Relaxed structures from a DFT study of an adlayer of CN on Si-terminated TaSi2(10-12)

They can include metastable forms and reference structures, such as a clean host or a free molecule. Learned potentials proposed many of the starting structures, and made any amorphous part.

A slab (C6N6Si60Ta27), relaxed in rev-vdW-DF2 with the first 45 atoms held:
99
Lattice="14.3049 0 0 -4.6427 10.6756 0 0 0 25" pbc="T T F"
Si 10.787 1.638 6
Si 6.519 2.264 6.038
Si -0.298 5.197 6
Si 9.74 5.822 6.038
Si 2.923 8.755 6
Si -1.344 9.381 6.038
Si 13.721 0.529 6.488
Si 2.636 4.087 6.488
Si 5.857 7.646 6.488
Ta 8.317 0.564 6.88
Si 4.068 1.101 6.86
Ta 11.538 4.123 6.88
Si 7.289 4.66 6.86
Ta 0.454 7.681 6.88
Si 10.509 8.218 6.86
Ta 0.257 3.004 7.31
Ta 3.478 6.563 7.31
Ta 6.698 10.121 7.31
Ta 1.67 0.107 7.74
Ta 4.891 3.665 7.74
Ta 8.112 7.224 7.74
Si 9.069 3.049 7.759
Si -2.015 6.607 7.759
Si 1.205 10.166 7.759
Si 12.182 1.921 8.132
Si 1.098 5.48 8.132
Si 4.319 9.038 8.132
Si 6.761 2.045 8.581
Si 2.493 2.671 8.62
Si 9.981 5.604 8.581
Si 5.714 6.229 8.62
Si -1.103 9.162 8.581
Si 8.935 9.788 8.62
Si 9.695 0.936 9.069
Si -1.389 4.494 9.069
Si 1.831 8.053 9.069
Si 0.042 1.508 9.442
Si 3.263 5.067 9.442
Si 6.483 8.625 9.442
Ta 4.291 0.971 9.461
Ta 7.512 4.53 9.461
Ta 10.733 8.088 9.461
Ta 10.536 3.411 9.891
Ta -0.548 6.97 9.891
Ta 2.672 10.528 9.891
Ta 11.937 0.502 10.313
Si 5.04 3.457 10.334
Ta 0.874 4.062 10.299
Si 8.285 7.025 10.337
Ta 4.086 7.638 10.298
Si -2.828 10.581 10.339
Si 8.183 2.314 10.72
Si 11.386 5.886 10.683
Si 0.316 9.445 10.689
Si 4.92 10.159 11.136
Si 12.788 3.034 11.154
Si 5.912 5.983 11.214
Si 1.716 6.582 11.152
Si 9.117 9.545 11.249
Si 2.688 2.444 11.258
Si 5.674 1.335 11.602
Si 8.859 4.886 11.605
Si -2.209 8.474 11.602
Ta 0.279 1.376 12.043
Ta 3.526 4.954 12.037
Ta 6.683 8.466 12.023
Si 2.538 9.065 12.139
Si 10.387 1.927 12.21
Si -0.73 5.519 12.169
Ta 6.541 3.767 12.442
Ta 3.365 0.182 12.452
Ta 9.759 7.275 12.578
Ta 11.106 4.465 12.753
Ta 0.065 8.073 12.839
Ta 7.899 0.964 12.932
Si 11.839 0.166 13.02
Si 0.739 3.832 13.019
Si 4.276 7.465 12.968
Si 7.222 6.22 13.285
Si 4.142 2.588 13.544
Si 8.852 3.367 13.608
Si -3.707 9.692 13.57
Si 4.96 9.8 13.611
Si 1.042 10.394 13.625
Si 12.916 2.864 13.737
Si 1.978 6.511 13.717
Si -2.143 6.758 13.706
C 13.252 1 13.885
C 2.192 4.634 13.888
N 0.204 0.52 14.074
N 3.408 4.077 14.069
C 9.652 5.836 14.084
C -1.146 9.107 14.143
C 6.711 2.086 14.185
N 5.727 2.825 14.42
N -2.109 9.867 14.424
N 9.711 4.672 14.59
C -1.957 6.491 15.528
N -1.797 6.295 16.667

A slab (C6N6Si60Ta27), relaxed in rev-vdW-DF2 with the first 45 atoms held:
99
Lattice="14.3049 0 0 -4.6427 10.6756 0 0 0 25" pbc="T T F"
Si 10.787 1.638 6
Si 6.519 2.264 6.038
Si -0.298 5.197 6
Si 9.74 5.822 6.038
Si 2.923 8.755 6
Si -1.344 9.381 6.038
Si 13.721 0.529 6.488
Si 2.636 4.087 6.488
Si 5.857 7.646 6.488
Ta 8.317 0.564 6.88
Si 4.068 1.101 6.86
Ta 11.538 4.123 6.88
Si 7.289 4.66 6.86
Ta 0.454 7.681 6.88
Si 10.509 8.218 6.86
Ta 0.257 3.004 7.31
Ta 3.478 6.563 7.31
Ta 6.698 10.121 7.31
Ta 1.67 0.107 7.74
Ta 4.891 3.665 7.74
Ta 8.112 7.224 7.74
Si 9.069 3.049 7.759
Si -2.015 6.607 7.759
Si 1.205 10.166 7.759
Si 12.182 1.921 8.132
Si 1.098 5.48 8.132
Si 4.319 9.038 8.132
Si 6.761 2.045 8.581
Si 2.493 2.671 8.62
Si 9.981 5.604 8.581
Si 5.714 6.229 8.62
Si -1.103 9.162 8.581
Si 8.935 9.788 8.62
Si 9.695 0.936 9.069
Si -1.389 4.494 9.069
Si 1.831 8.053 9.069
Si 0.042 1.508 9.442
Si 3.263 5.067 9.442
Si 6.483 8.625 9.442
Ta 4.291 0.971 9.461
Ta 7.512 4.53 9.461
Ta 10.733 8.088 9.461
Ta 10.536 3.411 9.891
Ta -0.548 6.97 9.891
Ta 2.672 10.528 9.891
Ta 11.951 0.52 10.32
Si 5.041 3.443 10.317
Ta 0.867 4.079 10.32
Si 8.261 7.002 10.317
Ta 4.088 7.637 10.319
Si -2.822 10.56 10.316
Si 8.163 2.32 10.706
Si 11.384 5.879 10.706
Si 0.299 9.437 10.706
Si 2.683 2.453 11.24
Si 12.77 3.046 11.181
Si 5.904 6.012 11.241
Si 1.687 6.605 11.181
Si 9.125 9.57 11.238
Si 4.908 10.163 11.181
Si 5.659 1.249 11.584
Si 8.88 4.808 11.584
Si -2.203 8.367 11.584
Ta 0.312 1.387 12.03
Ta 3.533 4.944 12.03
Ta 6.755 8.503 12.029
Si 10.359 1.994 12.197
Si -0.724 5.552 12.197
Si 2.497 9.109 12.196
Ta 3.276 0.172 12.473
Ta 6.497 3.73 12.474
Ta 9.718 7.29 12.473
Ta 7.853 0.973 12.876
Ta 11.072 4.534 12.877
Ta -0.01 8.091 12.876
Si 11.831 0.265 13.017
Si 0.748 3.822 13.017
Si 3.972 7.379 13.016
Si 4.074 2.602 13.367
Si 7.297 6.159 13.371
Si -3.79 9.719 13.367
Si 8.828 3.314 13.713
Si -2.254 6.874 13.712
Si 0.966 10.431 13.711
Si 12.944 2.913 13.774
Si 1.861 6.471 13.773
Si 5.081 10.028 13.774
C 13.279 1.036 13.895
C 2.196 4.595 13.896
C 5.418 8.152 13.896
C 6.174 2.35 14.02
C 9.39 5.91 14.019
C -1.689 9.468 14.021
N 0.215 0.518 14.101
N 3.436 4.076 14.102
N 6.66 7.635 14.103
N 6.374 1.189 14.567
N 9.594 4.748 14.565
N -1.489 8.307 14.568

A slab (C6N6Si60Ta27), relaxed in rev-vdW-DF2 with the first 45 atoms held:
99
Lattice="14.3049 0 0 -4.6427 10.6756 0 0 0 25" pbc="T T F"
Si 10.787 1.638 6
Si 6.519 2.264 6.038
Si -0.298 5.197 6
Si 9.74 5.822 6.038
Si 2.923 8.755 6
Si -1.344 9.381 6.038
Si 13.721 0.529 6.488
Si 2.636 4.087 6.488
Si 5.857 7.646 6.488
Ta 8.317 0.564 6.88
Si 4.068 1.101 6.86
Ta 11.538 4.123 6.88
Si 7.289 4.66 6.86
Ta 0.454 7.681 6.88
Si 10.509 8.218 6.86
Ta 0.257 3.004 7.31
Ta 3.478 6.563 7.31
Ta 6.698 10.121 7.31
Ta 1.67 0.107 7.74
Ta 4.891 3.665 7.74
Ta 8.112 7.224 7.74
Si 9.069 3.049 7.759
Si -2.015 6.607 7.759
Si 1.205 10.166 7.759
Si 12.182 1.921 8.132
Si 1.098 5.48 8.132
Si 4.319 9.038 8.132
Si 6.761 2.045 8.581
Si 2.493 2.671 8.62
Si 9.981 5.604 8.581
Si 5.714 6.229 8.62
Si -1.103 9.162 8.581
Si 8.935 9.788 8.62
Si 9.695 0.936 9.069
Si -1.389 4.494 9.069
Si 1.831 8.053 9.069
Si 0.042 1.508 9.442
Si 3.263 5.067 9.442
Si 6.483 8.625 9.442
Ta 4.291 0.971 9.461
Ta 7.512 4.53 9.461
Ta 10.733 8.088 9.461
Ta 10.536 3.411 9.891
Ta -0.548 6.97 9.891
Ta 2.672 10.528 9.891
Ta 11.943 0.512 10.303
Si 5.025 3.452 10.302
Ta 0.867 4.062 10.3
Si 8.262 7.014 10.314
Ta 4.09 7.619 10.314
Si -2.818 10.589 10.323
Si 8.183 2.324 10.664
Si 11.399 5.891 10.684
Si 0.318 9.425 10.695
Si 12.775 3.047 11.16
Si 1.696 6.579 11.159
Si 9.132 9.573 11.221
Si 4.906 10.14 11.16
Si 2.704 2.449 11.323
Si 5.921 6.028 11.284
Si 5.701 1.357 11.624
Si 8.924 4.909 11.649
Si -2.192 8.474 11.58
Ta 0.295 1.383 12.033
Ta 3.527 4.946 12.027
Ta 6.749 8.508 12.022
Si 10.364 1.989 12.191
Si -0.707 5.493 12.169
Si 2.496 9.061 12.172
Ta 6.526 3.803 12.343
Ta 3.311 0.18 12.431
Ta 9.797 7.36 12.368
Ta 7.929 0.888 12.809
Ta 11.147 4.448 12.857
Ta 0.013 8.035 12.862
Si 11.844 0.248 12.991
Si 0.814 3.801 12.986
Si 3.961 7.356 13.03
Si 4.329 2.748 13.467
Si 7.566 6.278 13.452
Si 8.676 3.214 13.606
Si -2.286 6.798 13.56
Si -3.744 9.647 13.572
Si 0.94 10.372 13.605
Si 13.004 2.866 13.708
Si 5.109 10.011 13.722
Si 1.843 6.463 13.784
C 13.27 1.016 13.885
C 2.207 4.613 13.918
C 5.403 8.158 13.899
N 0.207 0.497 14.049
N 6.646 7.658 14.034
N 3.44 4.109 14.108
C -1.175 9.115 14.139
N -2.13 9.907 14.374
C 7.002 0.632 14.699
C 9.81 3.96 14.831
N 10.802 4.454 15.28
N 6.076 0.211 15.374

A slab (C6N6Si60Ta27), relaxed in rev-vdW-DF2 with the first 45 atoms held:
99
Lattice="14.3049 0 0 -4.6427 10.6756 0 0 0 25" pbc="T T F"
Si 10.787 1.638 6
Si 6.519 2.264 6.038
Si -0.298 5.197 6
Si 9.74 5.822 6.038
Si 2.923 8.755 6
Si -1.344 9.381 6.038
Si 13.721 0.529 6.488
Si 2.636 4.087 6.488
Si 5.857 7.646 6.488
Ta 8.317 0.564 6.88
Si 4.068 1.101 6.86
Ta 11.538 4.123 6.88
Si 7.289 4.66 6.86
Ta 0.454 7.681 6.88
Si 10.509 8.218 6.86
Ta 0.257 3.004 7.31
Ta 3.478 6.563 7.31
Ta 6.698 10.121 7.31
Ta 1.67 0.107 7.74
Ta 4.891 3.665 7.74
Ta 8.112 7.224 7.74
Si 9.069 3.049 7.759
Si -2.015 6.607 7.759
Si 1.205 10.166 7.759
Si 12.182 1.921 8.132
Si 1.098 5.48 8.132
Si 4.319 9.038 8.132
Si 6.761 2.045 8.581
Si 2.493 2.671 8.62
Si 9.981 5.604 8.581
Si 5.714 6.229 8.62
Si -1.103 9.162 8.581
Si 8.935 9.788 8.62
Si 9.695 0.936 9.069
Si -1.389 4.494 9.069
Si 1.831 8.053 9.069
Si 0.042 1.508 9.442
Si 3.263 5.067 9.442
Si 6.483 8.625 9.442
Ta 4.291 0.971 9.461
Ta 7.512 4.53 9.461
Ta 10.733 8.088 9.461
Ta 10.536 3.411 9.891
Ta -0.548 6.97 9.891
Ta 2.672 10.528 9.891
Ta 11.938 0.505 10.322
Si 5.037 3.458 10.336
Ta 0.867 4.066 10.307
Si 8.276 7.023 10.334
Ta 4.088 7.65 10.303
Si -2.823 10.576 10.342
Si 8.178 2.319 10.723
Si 11.376 5.894 10.694
Si 0.308 9.436 10.702
Si 4.922 10.154 11.114
Si 12.782 3.039 11.161
Si 5.912 5.983 11.216
Si 1.722 6.587 11.152
Si 9.119 9.554 11.243
Si 2.693 2.446 11.255
Si 5.681 1.333 11.598
Si 8.854 4.88 11.615
Si -2.225 8.436 11.647
Ta 0.285 1.39 12.044
Ta 3.534 4.956 12.042
Ta 6.678 8.465 12.018
Si -0.682 5.51 12.126
Si 2.51 9.054 12.128
Si 10.381 1.968 12.204
Ta 6.539 3.759 12.445
Ta 3.37 0.194 12.452
Ta 9.723 7.287 12.577
Ta 11.109 4.5 12.813
Ta 7.923 0.94 12.909
Ta 0.052 8.057 12.877
Si 11.777 0.174 13.038
Si 0.755 3.831 13.03
Si 4.274 7.53 12.956
Si 7.212 6.211 13.301
Si -3.703 9.712 13.535
Si 4.138 2.553 13.576
Si 8.825 3.354 13.627
Si 1.056 10.397 13.638
Si 12.918 2.871 13.732
Si 2.006 6.513 13.713
Si -2.134 6.743 13.662
Si 4.999 9.82 13.837
C 13.225 0.998 13.868
C 2.21 4.635 13.896
N 3.433 4.077 14.047
N 0.171 0.514 14.056
C 9.577 5.841 14.07
C 6.722 2.046 14.161
C -1.151 9.14 14.159
N 5.737 2.793 14.403
N -2.122 9.89 14.426
N 9.669 4.677 14.583
C 5.399 9.357 15.595
N 5.624 9.081 16.707

A slab (C8N8Si60Ta27), relaxed in rev-vdW-DF2 with the first 45 atoms held:
103
Lattice="14.3049 0 0 -4.6427 10.6756 0 0 0 25" pbc="T T F"
Si 10.787 1.638 6
Si 6.519 2.264 6.038
Si -0.298 5.197 6
Si 9.74 5.822 6.038
Si 2.923 8.755 6
Si -1.344 9.381 6.038
Si 13.721 0.529 6.488
Si 2.636 4.087 6.488
Si 5.857 7.646 6.488
Ta 8.317 0.564 6.88
Si 4.068 1.101 6.86
Ta 11.538 4.123 6.88
Si 7.289 4.66 6.86
Ta 0.454 7.681 6.88
Si 10.509 8.218 6.86
Ta 0.257 3.004 7.31
Ta 3.478 6.563 7.31
Ta 6.698 10.121 7.31
Ta 1.67 0.107 7.74
Ta 4.891 3.665 7.74
Ta 8.112 7.224 7.74
Si 9.069 3.049 7.759
Si -2.015 6.607 7.759
Si 1.205 10.166 7.759
Si 12.182 1.921 8.132
Si 1.098 5.48 8.132
Si 4.319 9.038 8.132
Si 6.761 2.045 8.581
Si 2.493 2.671 8.62
Si 9.981 5.604 8.581
Si 5.714 6.229 8.62
Si -1.103 9.162 8.581
Si 8.935 9.788 8.62
Si 9.695 0.936 9.069
Si -1.389 4.494 9.069
Si 1.831 8.053 9.069
Si 0.042 1.508 9.442
Si 3.263 5.067 9.442
Si 6.483 8.625 9.442
Ta 4.291 0.971 9.461
Ta 7.512 4.53 9.461
Ta 10.733 8.088 9.461
Ta 10.536 3.411 9.891
Ta -0.548 6.97 9.891
Ta 2.672 10.528 9.891
Ta 11.935 0.501 10.325
Si 5.027 3.456 10.332
Ta 0.875 4.06 10.304
Ta 4.075 7.637 10.316
Si -2.811 10.586 10.348
Si 8.278 7.012 10.367
Si 8.177 2.311 10.717
Si 11.407 5.868 10.659
Si 0.31 9.44 10.695
Si 12.784 3.027 11.149
Si 5.977 5.993 11.122
Si 4.94 10.143 11.114
Si 2.708 2.448 11.247
Si 1.714 6.575 11.171
Si 9.216 9.587 11.168
Si 5.669 1.314 11.596
Si 8.818 4.88 11.639
Si -2.237 8.467 11.638
Ta 0.289 1.39 12.056
Ta 3.563 4.976 12.07
Si 2.492 9.056 12.109
Si 10.348 1.938 12.17
Si -0.753 5.544 12.171
Ta 6.741 8.442 12.17
Ta 6.505 3.708 12.444
Ta 3.369 0.192 12.459
Ta 9.787 7.292 12.536
Ta 11.097 4.462 12.724
Ta 7.912 0.923 12.897
Ta 0.044 8.074 12.857
Si 0.709 3.866 13.014
Si 4.265 7.507 12.992
Si 11.798 0.228 13.064
Si 6.315 6.048 13.475
Si 4.1 2.536 13.585
Si 8.843 3.344 13.614
Si 1.054 10.38 13.633
Si 12.897 2.935 13.738
Si 1.98 6.522 13.73
Si -2.185 6.739 13.728
C 8.189 8.581 13.656
Si -3.745 9.818 13.686
C 13.242 1.091 13.893
C 2.18 4.635 13.887
Si 5.008 9.864 13.853
C 9.632 5.806 14.014
N 0.225 0.682 14.099
N 3.382 4.051 14.065
C -1.201 9.072 14.144
C 6.695 2.01 14.15
N 9.252 8.727 14.312
N 5.708 2.752 14.396
N -2.161 9.823 14.469
N 9.678 4.679 14.576
C -2 6.466 15.543
C 5.422 9.404 15.604
N -1.827 6.266 16.679
N 5.665 9.1 16.705

A slab (C8N8Si60Ta27), relaxed in rev-vdW-DF2 with the first 45 atoms held:
103
Lattice="14.3049 0 0 -4.6427 10.6756 0 0 0 25" pbc="T T F"
Si 10.787 1.638 6
Si 6.519 2.264 6.038
Si -0.298 5.197 6
Si 9.74 5.822 6.038
Si 2.923 8.755 6
Si -1.344 9.381 6.038
Si 13.721 0.529 6.488
Si 2.636 4.087 6.488
Si 5.857 7.646 6.488
Ta 8.317 0.564 6.88
Si 4.068 1.101 6.86
Ta 11.538 4.123 6.88
Si 7.289 4.66 6.86
Ta 0.454 7.681 6.88
Si 10.509 8.218 6.86
Ta 0.257 3.004 7.31
Ta 3.478 6.563 7.31
Ta 6.698 10.121 7.31
Ta 1.67 0.107 7.74
Ta 4.891 3.665 7.74
Ta 8.112 7.224 7.74
Si 9.069 3.049 7.759
Si -2.015 6.607 7.759
Si 1.205 10.166 7.759
Si 12.182 1.921 8.132
Si 1.098 5.48 8.132
Si 4.319 9.038 8.132
Si 6.761 2.045 8.581
Si 2.493 2.671 8.62
Si 9.981 5.604 8.581
Si 5.714 6.229 8.62
Si -1.103 9.162 8.581
Si 8.935 9.788 8.62
Si 9.695 0.936 9.069
Si -1.389 4.494 9.069
Si 1.831 8.053 9.069
Si 0.042 1.508 9.442
Si 3.263 5.067 9.442
Si 6.483 8.625 9.442
Ta 4.291 0.971 9.461
Ta 7.512 4.53 9.461
Ta 10.733 8.088 9.461
Ta 10.536 3.411 9.891
Ta -0.548 6.97 9.891
Ta 2.672 10.528 9.891
Ta 11.937 0.505 10.323
Si 5.02 3.457 10.331
Ta 0.875 4.063 10.312
Ta 4.074 7.609 10.305
Si 8.279 7.02 10.368
Si -2.807 10.579 10.371
Si 8.183 2.304 10.713
Si 11.409 5.867 10.658
Si 0.31 9.425 10.711
Si 12.784 3.035 11.149
Si 5.992 5.994 11.12
Si 1.739 6.559 11.143
Si 4.927 10.124 11.147
Si 9.227 9.587 11.178
Si 2.699 2.437 11.256
Si 5.664 1.339 11.568
Si 8.821 4.892 11.634
Si -2.211 8.449 11.614
Ta 0.278 1.395 12.063
Ta 3.579 4.957 12.055
Si 2.504 9.066 12.065
Si 10.351 1.95 12.179
Si -0.751 5.553 12.174
Ta 6.746 8.436 12.165
Ta 6.509 3.706 12.431
Ta 3.414 0.194 12.501
Ta 9.804 7.299 12.549
Ta 11.094 4.467 12.724
Ta 7.885 0.931 12.902
Ta 0.082 8.092 12.916
Si 11.807 0.228 13.028
Si 0.708 3.864 13.02
Si 4.249 7.46 12.99
Si 6.232 6.03 13.489
Si 4.085 2.554 13.588
Si 8.831 3.367 13.598
Si 12.883 2.954 13.739
Si 2.054 6.514 13.727
C 8.143 8.538 13.675
Si -3.874 9.807 13.701
Si 4.972 9.858 13.665
Si 1.061 10.438 13.702
Si -2.19 6.738 13.754
C 13.206 1.114 13.894
C 2.162 4.649 13.898
C 9.633 5.808 14.011
C -1.373 9.034 14.032
N 0.18 0.693 14.13
N 3.374 4.064 14.077
C 6.688 2.042 14.165
N 5.702 2.78 14.408
N 9.188 8.688 14.364
N -2.275 9.807 14.428
N 9.674 4.684 14.585
N 1.171 9.013 14.846
C 1.507 7.843 15.016
C -1.952 6.474 15.568
N -1.724 6.306 16.7

A slab (C8N8Si60Ta27), relaxed in rev-vdW-DF2 with the first 45 atoms held:
103
Lattice="14.3049 0 0 -4.6427 10.6756 0 0 0 25" pbc="T T F"
Si 10.787 1.638 6
Si 6.519 2.264 6.038
Si -0.298 5.197 6
Si 9.74 5.822 6.038
Si 2.923 8.755 6
Si -1.344 9.381 6.038
Si 13.721 0.529 6.488
Si 2.636 4.087 6.488
Si 5.857 7.646 6.488
Ta 8.317 0.564 6.88
Si 4.068 1.101 6.86
Ta 11.538 4.123 6.88
Si 7.289 4.66 6.86
Ta 0.454 7.681 6.88
Si 10.509 8.218 6.86
Ta 0.257 3.004 7.31
Ta 3.478 6.563 7.31
Ta 6.698 10.121 7.31
Ta 1.67 0.107 7.74
Ta 4.891 3.665 7.74
Ta 8.112 7.224 7.74
Si 9.069 3.049 7.759
Si -2.015 6.607 7.759
Si 1.205 10.166 7.759
Si 12.182 1.921 8.132
Si 1.098 5.48 8.132
Si 4.319 9.038 8.132
Si 6.761 2.045 8.581
Si 2.493 2.671 8.62
Si 9.981 5.604 8.581
Si 5.714 6.229 8.62
Si -1.103 9.162 8.581
Si 8.935 9.788 8.62
Si 9.695 0.936 9.069
Si -1.389 4.494 9.069
Si 1.831 8.053 9.069
Si 0.042 1.508 9.442
Si 3.263 5.067 9.442
Si 6.483 8.625 9.442
Ta 4.291 0.971 9.461
Ta 7.512 4.53 9.461
Ta 10.733 8.088 9.461
Ta 10.536 3.411 9.891
Ta -0.548 6.97 9.891
Ta 2.672 10.528 9.891
Ta 11.94 0.51 10.321
Si 5.01 3.437 10.305
Ta 0.866 4.062 10.313
Si 8.272 7.007 10.319
Ta 4.085 7.639 10.295
Si -2.813 10.596 10.336
Si 8.188 2.313 10.679
Si 11.392 5.9 10.662
Si 0.303 9.412 10.689
Si 4.915 10.177 11.108
Si 12.773 3.041 11.168
Si 5.885 5.982 11.244
Si 1.712 6.578 11.157
Si 9.241 9.604 11.153
Si 2.708 2.444 11.285
Si 5.697 1.314 11.622
Si -2.225 8.473 11.62
Si 8.869 4.891 11.738
Ta 0.279 1.395 12.04
Ta 3.53 4.956 12.035
Si -0.673 5.492 12.136
Ta 6.726 8.503 12.113
Si 2.491 9.042 12.125
Si 10.334 1.95 12.174
Ta 3.334 0.184 12.447
Ta 6.518 3.728 12.387
Ta 9.73 7.385 12.421
Ta 7.938 0.844 12.817
Ta 11.142 4.46 12.799
Si 4.255 7.539 12.948
Ta 0.023 8.038 12.873
Si 11.843 0.249 13.024
Si 0.788 3.841 13.046
Si 7.391 6.271 13.212
Si 4.242 2.646 13.399
Si -2.24 6.761 13.518
Si 8.725 3.121 13.637
C 8.141 8.643 13.631
Si -3.771 9.786 13.64
Si 0.947 10.368 13.555
Si 12.962 2.936 13.738
Si 1.993 6.521 13.731
Si 5.081 9.843 13.773
C 13.26 1.096 13.905
C 2.24 4.646 13.92
N 3.481 4.109 14.034
N 0.227 0.645 14.1
C 6.503 4.752 14.24
C -1.234 9.047 14.15
N 9.217 8.67 14.294
N -2.195 9.805 14.45
C 10.145 4.17 14.65
C 6.667 0.402 14.856
N 6.816 5.724 14.915
N 7.691 0.894 15.234
N 9.255 3.704 15.339
C 5.381 9.478 15.567
N 5.564 9.26 16.699

A slab (C10N10Si60Ta27), relaxed in rev-vdW-DF2 with the first 45 atoms held:
107
Lattice="14.3049 0 0 -4.6427 10.6756 0 0 0 25" pbc="T T F"
Si 10.787 1.638 6
Si 6.519 2.264 6.038
Si -0.298 5.197 6
Si 9.74 5.822 6.038
Si 2.923 8.755 6
Si -1.344 9.381 6.038
Si 13.721 0.529 6.488
Si 2.636 4.087 6.488
Si 5.857 7.646 6.488
Ta 8.317 0.564 6.88
Si 4.068 1.101 6.86
Ta 11.538 4.123 6.88
Si 7.289 4.66 6.86
Ta 0.454 7.681 6.88
Si 10.509 8.218 6.86
Ta 0.257 3.004 7.31
Ta 3.478 6.563 7.31
Ta 6.698 10.121 7.31
Ta 1.67 0.107 7.74
Ta 4.891 3.665 7.74
Ta 8.112 7.224 7.74
Si 9.069 3.049 7.759
Si -2.015 6.607 7.759
Si 1.205 10.166 7.759
Si 12.182 1.921 8.132
Si 1.098 5.48 8.132
Si 4.319 9.038 8.132
Si 6.761 2.045 8.581
Si 2.493 2.671 8.62
Si 9.981 5.604 8.581
Si 5.714 6.229 8.62
Si -1.103 9.162 8.581
Si 8.935 9.788 8.62
Si 9.695 0.936 9.069
Si -1.389 4.494 9.069
Si 1.831 8.053 9.069
Si 0.042 1.508 9.442
Si 3.263 5.067 9.442
Si 6.483 8.625 9.442
Ta 4.291 0.971 9.461
Ta 7.512 4.53 9.461
Ta 10.733 8.088 9.461
Ta 10.536 3.411 9.891
Ta -0.548 6.97 9.891
Ta 2.672 10.528 9.891
Ta 11.94 0.507 10.326
Si 5.02 3.448 10.316
Ta 0.873 4.06 10.308
Si 8.292 7.032 10.341
Ta 4.089 7.638 10.3
Si -2.801 10.591 10.35
Si 8.186 2.308 10.676
Si 11.404 5.876 10.664
Si 0.313 9.436 10.692
Si 4.928 10.152 11.11
Si 2.703 2.438 11.241
Si 12.782 3.041 11.157
Si 1.709 6.583 11.167
Si 9.228 9.593 11.174
Si 5.871 5.993 11.281
Si 5.666 1.33 11.575
Si 8.877 4.841 11.574
Si -2.248 8.474 11.65
Ta 3.527 4.957 12.041
Ta 0.285 1.4 12.05
Ta 6.75 8.493 12.147
Si 10.365 1.948 12.169
Si -0.742 5.518 12.159
Si 2.482 9.084 12.17
Ta 6.543 3.693 12.365
Ta 3.39 0.189 12.47
Ta 9.712 7.252 12.572
Ta 11.082 4.472 12.74
Ta 7.921 0.957 12.838
Ta 0.034 8.068 12.821
Si 0.726 3.865 13.045
Si 4.254 7.579 12.981
Si 11.828 0.253 13.06
Si 7.262 6.146 13.32
Si 4.143 2.535 13.602
Si 8.835 3.32 13.579
Si 2.003 6.529 13.741
Si -2.167 6.732 13.701
C 8.174 8.682 13.659
Si -3.733 9.85 13.692
Si 1.05 10.382 13.738
Si 12.91 2.96 13.753
C 13.26 1.115 13.909
C 2.205 4.647 13.891
Si 5.022 9.919 13.855
N 3.428 4.072 14.006
N 0.238 0.71 14.123
C 6.731 2.047 14.114
C 9.627 5.784 14.079
C -1.188 9.072 14.138
N 9.248 8.761 14.308
N 5.76 2.812 14.375
N -2.151 9.81 14.481
N 9.67 4.625 14.579
C 6.718 6.094 15.077
C -2.03 6.543 15.528
C 5.463 9.579 15.617
C 1.222 10.245 15.568
N 6.302 5.956 16.159
N -1.898 6.354 16.671
N 5.781 9.463 16.734
N 1.371 10.144 16.721

A slab (C10N10Si60Ta27), relaxed in rev-vdW-DF2 with the first 45 atoms held:
107
Lattice="14.3049 0 0 -4.6427 10.6756 0 0 0 25" pbc="T T F"
Si 10.787 1.638 6
Si 6.519 2.264 6.038
Si -0.298 5.197 6
Si 9.74 5.822 6.038
Si 2.923 8.755 6
Si -1.344 9.381 6.038
Si 13.721 0.529 6.488
Si 2.636 4.087 6.488
Si 5.857 7.646 6.488
Ta 8.317 0.564 6.88
Si 4.068 1.101 6.86
Ta 11.538 4.123 6.88
Si 7.289 4.66 6.86
Ta 0.454 7.681 6.88
Si 10.509 8.218 6.86
Ta 0.257 3.004 7.31
Ta 3.478 6.563 7.31
Ta 6.698 10.121 7.31
Ta 1.67 0.107 7.74
Ta 4.891 3.665 7.74
Ta 8.112 7.224 7.74
Si 9.069 3.049 7.759
Si -2.015 6.607 7.759
Si 1.205 10.166 7.759
Si 12.182 1.921 8.132
Si 1.098 5.48 8.132
Si 4.319 9.038 8.132
Si 6.761 2.045 8.581
Si 2.493 2.671 8.62
Si 9.981 5.604 8.581
Si 5.714 6.229 8.62
Si -1.103 9.162 8.581
Si 8.935 9.788 8.62
Si 9.695 0.936 9.069
Si -1.389 4.494 9.069
Si 1.831 8.053 9.069
Si 0.042 1.508 9.442
Si 3.263 5.067 9.442
Si 6.483 8.625 9.442
Ta 4.291 0.971 9.461
Ta 7.512 4.53 9.461
Ta 10.733 8.088 9.461
Ta 10.536 3.411 9.891
Ta -0.548 6.97 9.891
Ta 2.672 10.528 9.891
Ta 11.936 0.492 10.317
Si 5.016 3.46 10.341
Ta 0.871 4.059 10.293
Ta 4.083 7.633 10.304
Si 8.286 7.015 10.37
Si -2.801 10.585 10.364
Si 8.183 2.319 10.699
Si 11.409 5.866 10.655
Si 0.322 9.438 10.704
Si 12.782 3.019 11.143
Si 5.985 6 11.126
Si 4.933 10.143 11.119
Si 1.72 6.59 11.182
Si 9.218 9.58 11.168
Si 2.703 2.446 11.252
Si 5.665 1.331 11.584
Si 8.822 4.884 11.633
Si -2.215 8.459 11.623
Ta 0.282 1.392 12.058
Ta 3.563 4.994 12.099
Si -0.76 5.527 12.145
Si 10.362 1.935 12.179
Ta 6.744 8.444 12.163
Si 2.463 9.048 12.184
Ta 6.501 3.709 12.44
Ta 3.401 0.178 12.472
Ta 9.806 7.288 12.547
Ta 11.098 4.458 12.722
Ta 7.918 0.954 12.847
Ta 0.063 8.036 12.838
Si 0.711 3.86 12.99
Si 4.27 7.52 12.956
Si 11.797 0.217 13.053
Si 6.238 6.038 13.492
Si 4.061 2.508 13.644
Si 8.839 3.337 13.589
Si 12.901 2.909 13.725
Si -2.159 6.742 13.717
C 8.182 8.542 13.668
Si -3.747 9.773 13.714
Si 4.963 9.841 13.846
Si 1.056 10.367 13.753
C 13.245 1.063 13.887
C 2.144 4.648 13.871
C 9.643 5.792 14.017
N 0.228 0.648 14.084
C 6.685 2.002 14.12
N 3.352 4.043 14.057
Si 1.942 6.532 14.081
C -1.187 9.039 14.132
N 9.231 8.7 14.339
N 5.697 2.74 14.383
N -2.15 9.79 14.462
N 9.669 4.656 14.564
C -1.929 6.352 15.502
C 5.541 9.553 15.579
C 1.153 10.273 15.591
C 2.847 6.886 15.666
N -1.719 6.049 16.609
N 6.029 9.458 16.636
N 3.423 7.105 16.657
N 1.216 10.25 16.756
